Relaxed point defects in CoGa3 (P42/mnm)

Each is one defect in a periodic cell, named by the atoms that it adds and removes. Nearby atoms may have rearranged, and its site needn't be the most stable one. Unless it was free, the lattice is the bulk crystal's, which may come from another functional.

One Co vacancy (Co15Ga48), relaxed in r2SCAN:
63
Lattice="6.1792 6.1792 -6.404 6.1792 -6.1792 -6.404 -6.1792 -6.1792 -6.404" pbc="T T T"
Ga 5.329 -5.192 -17.743
Co 4.057 -4.057 -16.026
Ga 2.156 -4.036 -14.471
Ga 4.099 -2.167 -14.499
Ga 5.223 -5.217 -14.341
Ga 3.082 -6.179 -12.808
Co 0.965 -5.204 -12.808
Ga 0.021 -3.071 -12.808
Ga 6.227 -3.091 -12.808
Co 5.249 -0.989 -12.808
Ga 3.028 -0.087 -12.808
Ga 0.93 -7.122 -11.272
Ga 5.223 -5.217 -11.275
Ga 0.987 -0.85 -11.339
Ga 5.236 0.93 -11.272
Ga -0.965 -5.227 -11.247
Ga 7.131 -0.965 -11.247
Ga 2.156 -4.036 -11.145
Ga 4.099 -2.167 -11.118
Ga 0.054 -9.372 -9.752
Ga 2.986 0.054 -9.752
Ga -0.001 -3.087 -9.657
Ga 9.271 -0.001 -9.657
Co 2.137 -8.312 -9.633
Ga 3.092 -6.18 -9.555
Co 4.057 -4.057 -9.59
Co -2.133 -4.042 -9.579
Co 2.122 -2.122 -9.622
Co 8.316 -2.133 -9.579
Co 4.047 2.137 -9.633
Ga 6.178 3.092 -9.555
Ga -3.193 -6.125 -9.46
Ga 6.233 -3.193 -9.46
Ga 2.144 -4.023 -8.067
Ga -2.13 -2.13 -8.077
Ga 4.012 -2.08 -8.094
Ga 2.12 2.12 -8.101
Ga 0.952 -7.144 -7.965
Ga 5.214 0.952 -7.965
Ga 3.988 3.988 -8.001
Ga -0.943 -5.249 -7.94
Ga 5.329 -5.192 -7.873
Ga 0.962 -0.956 -7.937
Ga 7.109 -0.943 -7.94
Ga -4.021 -4.021 -7.815
Ga 3.108 -6.158 -6.404
Co 0.975 -5.214 -6.404
Ga 6.092 -3.151 -6.404
Ga 0.001 -3.097 -6.404
Co -0.968 -0.968 -6.404
Co 5.191 -0.93 -6.404
Ga 3.088 0.048 -6.404
Co 0.951 0.951 -6.404
Co 5.227 5.227 -6.404
Ga -4.021 -4.021 -4.993
Ga 0.962 -0.956 -4.871
Ga 3.988 3.988 -4.807
Ga 2.144 -4.023 -4.741
Ga -2.13 -2.13 -4.731
Ga 4.012 -2.08 -4.714
Ga 2.12 2.12 -4.707
Co 2.122 -2.122 -3.186
Ga 0.987 -0.85 -1.469

One Ga vacancy (Co16Ga47), relaxed in r2SCAN:
63
Lattice="6.1792 6.1792 -6.404 6.1792 -6.1792 -6.404 -6.1792 -6.1792 -6.404" pbc="T T T"
Ga 5.29 -5.074 -17.822
Co 4.07 -4.061 -16.066
Ga 2.139 -4.027 -14.515
Ga 8.277 -4.023 -14.547
Ga 4.081 -2.156 -14.547
Ga 4.004 -8.331 -14.411
Ga 5.254 -5.231 -14.389
Ga 2.092 -10.163 -14.304
Co 5.225 -7.116 -12.808
Ga 3.111 -6.104 -12.808
Co 0.985 -5.184 -12.808
Co 7.14 -5.179 -12.808
Ga 6.179 -3.09 -12.808
Co 5.218 -1 -12.808
Ga 3.069 -0.174 -12.808
Ga 9.247 -0.075 -12.808
Ga 0.889 -7.285 -11.418
Ga 2.092 -10.163 -11.312
Ga 5.194 0.939 -11.311
Ga 4.004 -8.331 -11.205
Ga -0.911 -5.191 -11.223
Ga 5.254 -5.231 -11.227
Ga 0.911 -0.988 -11.223
Ga 7.104 -0.948 -11.227
Ga 2.139 -4.027 -11.101
Ga 8.277 -4.023 -11.069
Ga 4.081 -2.156 -11.069
Ga 0 -9.269 -9.729
Co 2.109 -8.298 -9.662
Ga 3.09 -6.179 -9.606
Co -2.137 -4.052 -9.563
Ga 0 -3.09 -9.553
Co 2.137 -2.127 -9.563
Ga 3.09 0 -9.606
Ga 9.269 0 -9.606
Co 4.042 2.127 -9.649
Co 4.07 -4.061 -9.55
Ga 6.179 -3.09 -9.484
Co 8.288 -2.118 -9.55
Ga 4.04 4.027 -8.111
Ga 0.925 -7.127 -7.985
Ga 2.175 -4.027 -8.007
Ga 5.268 0.988 -7.989
Ga -0.985 -5.24 -7.901
Ga 4.087 -2.195 -7.9
Ga 0.985 -0.939 -7.901
Ga 5.29 -5.074 -7.794
Ga 7.068 -1.105 -7.794
Co -5.18 -5.4 -6.404
Co 0.954 -5.243 -6.404
Ga 0 -3.09 -6.404
Co 5.18 -0.78 -6.404
Ga 3.111 0.174 -6.404
Ga 6.179 3.09 -6.404
Co 5.194 5.184 -6.404
Ga 4.087 -2.195 -4.908
Ga 0.985 -0.939 -4.907
Ga 2.175 -4.027 -4.801
Ga 4.04 4.027 -4.697
Ga 0 -3.09 -3.255
Co 2.137 -2.127 -3.245
Ga 3.09 0 -3.202
Ga 0.911 -0.988 -1.585
